Computed properties of VFeCo6 (P-6m2)

This crystal was derived from VCrCo6 (P-6m2; itself a constructed crystal) by replacing Cr by Fe.

How was it computed?
Structure relaxed by PBEsol in the program Quantum ESPRESSO. Relaxed separately: the machine-learned potential PET-OMat-S.

Computing times, on virtual CPUs of a shared AMD EPYC server
Method | k-points | One run
PBEsol (Quantum ESPRESSO) | 10×10×10 | 3.7 min on 8 CPUs
r2SCAN-L (VASP) | 10×10×10 | not given
r2SCAN (our DFT code) | 10×10×10 | not given
PET-OMat-S | n/a | under 1 s on 1 CPU
One run is the wall time to compute the 8-atom cell from scratch, at fixed geometry with those k-points, plus any analysis of its bands, orbitals and charges, which differs between methods.

The spins were started parallel, and another order may lie lower.

Where are the atoms?
The crystal is hexagonal (P-6m2). Its primitive cell in extended XYZ format, in Å:
8
Lattice="4.9419 0 0 -2.471 4.2798 0 0 0 3.9837" pbc="T T T"
V 0 0 0
Fe 0 2.853 1.992
Co 1.233 2.141 0
Co -1.233 2.141 0
Co 0 4.277 0
Co 3.688 0.724 1.992
Co 1.254 0.724 1.992
Co 2.471 2.832 1.992

What does the calculation predict?
Property | Method and value
Formation energy (eV/atom) | PET-OMat-S gives −0.054
Volume per atom (Å³) | PET-OMat-S gives 10.80
Bulk modulus (GPa) | PET-OMat-S gives 169

The hybrid HSE06 in our DFT code has no result, as its electronic state failed the program's own checks. The hybrid HISS in our DFT code has no result, as its electronic state failed the program's own checks.

What is known of its stability?
At 0 K, PBEsol in our DFT code finds no imaginary vibration at the zone centre, though r2SCAN in our DFT code finds it unstable against strain.